Relaxed surfaces of BaBe3O4 (P-62c)

Miller indices refer to the conventional cell with roughly a = 4.7 Å, c = 9.3 Å. A slab's termination, or an adsorbate's site, needn't be the most stable one. Unless it was free, the lattice is the bulk crystal's, which may come from another functional.

A (0001) slab (4 Ba, 12 Be and 16 O atoms), relaxed in r2SCAN with the first 16 atoms held:
32
Lattice="4.6503 0 0 -2.3252 4.0273 0 0 0 32.5902" pbc="T T F"
Be 0 2.685 12.51
Be 0 0 13.164
O 1.549 0 13.164
O -0.774 1.341 13.164
O 1.551 2.686 13.164
Be 2.325 1.342 13.818
O 2.325 1.342 15.47
Ba 0 2.685 15.47
Be 2.325 1.342 17.121
Be 0 0 17.775
O 1.549 0 17.775
O -0.774 1.341 17.775
O 1.551 2.686 17.775
Be 0 2.685 18.429
Ba 2.325 1.342 20.08
O 0 2.685 20.08
Be 2.325 1.342 8.201
Be 0 0 8.411
O 1.552 0.024 8.492
O 3.854 1.332 8.492
O 1.57 2.672 8.492
Be 0 2.685 9.021
O 0 2.685 10.837
Ba 2.325 1.342 10.904
Be 0 2.685 21.729
Be 0 0 22.391
O -0.761 1.349 22.389
O 1.538 2.694 22.389
O -0.777 4.012 22.389
Be 2.325 1.342 23.046
O 2.325 1.342 24.645
Ba 0 2.685 24.7

A (0001) slab (8 Ba, 24 Be and 32 O atoms), relaxed in r2SCAN:
64
Lattice="4.6503 0 0 0 8.0546 0 0 0 34.2413" pbc="T T F"
Ba 0.038 5.652 7.818
O 2.367 6.49 7.954
Be 2.359 6.738 9.504
Be 0.012 2.663 9.9
O 1.54 2.694 10.14
Be 2.32 4.033 10.113
O 3.888 4.015 10.053
Be 0.041 0.011 10.154
O 3.908 1.357 10.202
O 1.55 5.353 10.241
O 3.92 6.716 10.182
O 1.573 8.045 10.192
Be 2.328 1.329 10.691
Be 0.021 5.378 10.832
O 2.328 1.374 12.501
O 4.599 5.327 12.488
Ba 2.306 6.735 12.464
Ba 0 2.664 12.603
Be 4.626 5.367 14.142
Be 2.316 1.337 14.155
O 3.863 1.336 14.837
O 1.536 2.682 14.84
Be 2.308 4.027 14.817
O 3.858 4.021 14.833
O 1.532 5.366 14.789
O 3.861 6.71 14.795
Be 4.637 8.047 14.814
O 1.534 8.053 14.802
Be 2.309 6.708 15.441
Be 4.635 2.68 15.505
Ba 2.31 1.338 17.129
O 4.634 2.679 17.144
Ba 4.635 5.365 17.112
O 2.309 6.706 17.098
Be 2.31 6.707 18.736
Be 4.634 2.681 18.8
Be 4.633 0 19.424
O 1.536 2.682 19.446
Be 2.312 4.02 19.428
O 3.859 4.026 19.44
O 1.538 5.363 19.404
O 3.861 6.71 19.401
O 1.533 8.049 19.408
O 3.858 1.338 19.452
Be 2.301 1.34 20.099
Be 4.641 5.364 20.086
Ba 2.325 6.691 21.639
O 0.003 5.401 21.74
O 2.274 1.3 21.754
Ba 4.631 2.708 21.777
Be 2.346 1.351 23.41
Be 0.003 5.357 23.55
O 3.875 1.326 24.001
O 3.898 4.018 24.049
O 1.583 5.384 24.039
Be 4.646 0.006 24.128
O 1.595 2.689 24.06
Be 2.366 4.038 24.087
O 3.865 6.721 24.101
O 1.563 8.042 24.189
Be 2.337 6.69 24.341
Be 0.034 2.711 24.737
O 0.042 2.462 26.287
Ba 2.363 1.625 26.423

A (10-10) slab (6 Ba, 18 Be and 24 O atoms), relaxed in r2SCAN:
48
Lattice="4.6503 0 0 0 9.2207 0 0 0 26.5395" pbc="T T F"
Ba 4.46 2.305 7.828
O 1.443 0.264 7.952
O 1.443 4.346 7.952
O 0.341 6.915 8.229
Be 0.32 5.398 8.26
Be 0.32 8.433 8.26
Be 2.3 0.019 9.197
Be 2.3 4.591 9.197
O 3.856 4.639 9.211
O 3.856 9.192 9.211
Be 4.632 0.652 10.542
O 4.616 2.305 10.464
Be 4.632 3.958 10.542
O 1.528 4.64 10.581
O 1.528 9.191 10.581
Ba 4.594 6.915 10.767
O 3.839 0.047 11.925
Ba 2.275 2.305 11.869
O 3.839 4.564 11.925
Be 2.286 5.256 11.941
Be 2.286 8.575 11.941
O 2.3 6.915 12.016
O 1.503 0 13.27
Be 4.609 0 13.27
O 1.503 4.61 13.27
Be 4.609 4.61 13.27
O 2.3 2.305 14.524
Be 2.286 0.646 14.599
Be 2.286 3.964 14.599
O 3.839 4.657 14.614
O 3.839 9.174 14.614
Ba 2.275 6.915 14.671
Ba 4.594 2.305 15.773
O 1.528 0.03 15.958
O 1.528 4.581 15.958
Be 4.632 5.262 15.997
Be 4.632 8.569 15.997
O 4.616 6.915 16.076
O 3.856 0.028 17.329
Be 2.3 4.63 17.343
O 3.856 4.582 17.329
Be 2.3 9.201 17.343
Be 0.32 0.787 18.28
O 0.341 2.305 18.311
Be 0.32 3.823 18.28
O 1.443 4.875 18.587
O 1.443 8.956 18.587
Ba 4.46 6.915 18.712

A (10-11) slab (12 Ba, 36 Be and 48 O atoms), relaxed in r2SCAN:
96
Lattice="4.6503 0 0 0 20.1236 0 0 0 26.8719" pbc="T T F"
O 1.577 0.066 7.867
Ba 2.24 17.509 8.117
Ba 4.562 7.491 8.175
Be 0.22 20.117 8.242
O 3.971 5.126 8.722
O 1.604 15.154 8.712
Be 2.524 5.369 9.13
O 1.388 9.449 9.126
Be 0.169 15.416 9.135
O 3.82 19.587 9.089
Be 2.352 0.214 9.295
O 2.155 6.892 9.345
O 4.453 16.953 9.335
Be 0.079 4.28 9.738
Be 0.164 10.119 9.735
Be 2.373 14.333 9.739
O 1.632 4.251 9.752
O 3.928 14.301 9.762
Be 2.177 8.41 10.044
Be 4.584 18.4 10.115
O 2.352 1.524 10.153
O 0.016 11.568 10.199
O 3.797 8.94 10.316
O 1.492 18.913 10.28
Be 2.389 3.066 10.639
Be 0.05 13.133 10.67
O 3.936 3.666 10.955
O 1.588 13.734 10.967
Ba 0.035 1.058 11.308
Ba 2.377 11.133 11.266
Be 2.269 18.468 11.544
O 1.474 8.43 11.591
Be 4.581 8.401 11.576
O 3.823 18.493 11.572
Ba 2.304 5.771 11.966
Ba 4.627 15.827 11.984
O 1.58 3.181 12.218
O 3.894 13.248 12.223
Be 0.019 3.739 12.45
Be 2.332 13.803 12.465
O 3.816 7.898 12.815
O 1.502 17.973 12.804
O 4.63 5.272 13.137
Be 2.272 8.509 13.073
O 2.303 15.333 13.143
Be 4.611 18.576 13.07
Be 2.346 2.613 13.436
O 3.9 2.613 13.436
Be 0.015 12.675 13.436
O 1.564 12.675 13.436
O 2.303 10.016 13.729
O 4.63 20.078 13.735
Be 4.611 6.774 13.802
Be 2.272 16.84 13.799
O 1.502 7.377 14.068
O 3.816 17.452 14.057
Be 0.019 1.487 14.422
Be 2.332 11.546 14.407
O 3.894 12.101 14.649
O 1.58 2.045 14.654
Ba 4.627 9.523 14.888
Ba 2.304 19.579 14.906
Be 2.269 6.882 15.328
O 3.823 6.856 15.3
O 1.474 16.919 15.28
Be 4.581 16.948 15.296
Ba 0.035 4.168 15.563
Ba 2.377 14.217 15.606
O 3.936 1.56 15.917
O 1.588 11.615 15.905
Be 2.389 2.16 16.233
Be 0.05 12.216 16.202
O 1.492 6.436 16.592
O 3.797 16.41 16.556
O 2.352 3.702 16.719
O 0.016 13.782 16.673
Be 4.584 6.95 16.757
Be 2.177 16.94 16.828
Be 0.079 0.946 17.134
O 1.632 0.975 17.12
Be 2.373 11.017 17.133
O 3.928 11.049 17.11
Be 0.164 15.23 17.137
O 4.453 8.397 17.537
O 2.155 18.457 17.527
Be 2.352 5.012 17.577
Be 0.169 9.934 17.737
O 1.388 15.901 17.746
Be 2.524 19.981 17.742
O 3.82 5.762 17.783
O 3.971 0.1 18.15
O 1.604 10.195 18.16
Be 0.22 5.232 18.63
Ba 4.562 17.859 18.697
Ba 2.24 7.841 18.755
O 1.577 5.16 19.005

A (10-12) slab (8 Ba, 24 Be and 32 O atoms), relaxed in r2SCAN:
64
Lattice="4.6503 0 0 0 12.2433 0 0 0 28.0826" pbc="T T F"
Be 2.162 11.918 8.29
O 1.698 10.573 8.388
O 3.948 4.666 8.797
Ba 4.566 7.148 8.864
O 2.357 0.921 8.952
Be 2.508 4.81 9.255
O 1.619 3.55 9.541
Be 0.062 3.564 9.509
Be 2.296 9.634 9.481
O 3.781 9.647 9.676
O 2.138 6.197 9.893
Be 2.383 2.177 10.01
Ba 4.617 12.109 10.049
O 3.933 2.573 10.47
O 1.468 8.721 10.457
Be 2.243 7.363 11.042
Be 4.597 9.193 10.951
O 1.587 1.693 11.481
O 3.834 7.747 11.466
Be 0.031 2.181 11.904
Ba 2.334 4.302 12.079
O 0.026 10.413 12.093
Be 2.351 0.819 12.504
O 3.903 0.803 12.506
O 1.52 6.944 12.516
Be 4.622 6.907 12.491
O 0.017 3.429 13.033
Ba 2.339 9.557 13.019
Be 0.027 11.677 13.133
O 3.857 6.047 13.533
O 1.579 12.178 13.516
Be 2.314 6.564 13.955
Be 4.639 4.675 14.128
O 1.531 5.192 14.55
O 3.904 11.304 14.567
O 2.343 7.81 15.05
Be 2.352 11.806 14.95
Ba 0.014 1.682 15.064
Be 2.297 4.332 15.591
O 3.846 4.295 15.566
Be 0.026 10.42 15.579
O 1.578 10.436 15.576
O 2.351 0.826 15.99
Ba 0.009 6.937 16.004
Be 2.356 9.058 16.178
O 1.508 3.492 16.617
O 3.912 9.546 16.601
Be 4.569 3.876 17.04
Be 2.272 2.046 17.132
O 3.793 2.519 17.626
O 1.608 8.666 17.613
Ba 2.292 11.373 18.034
Be 0.058 9.062 18.072
O 4.463 5.042 18.189
O 1.456 1.592 18.407
O 3.944 7.689 18.542
Be 4.621 1.605 18.602
Be 2.387 7.675 18.574
Be 0.183 6.429 18.827
O 0.032 10.318 19.13
Ba 2.241 4.091 19.219
O 1.623 6.573 19.285
O 4.023 0.666 19.695
Be 4.488 11.564 19.793
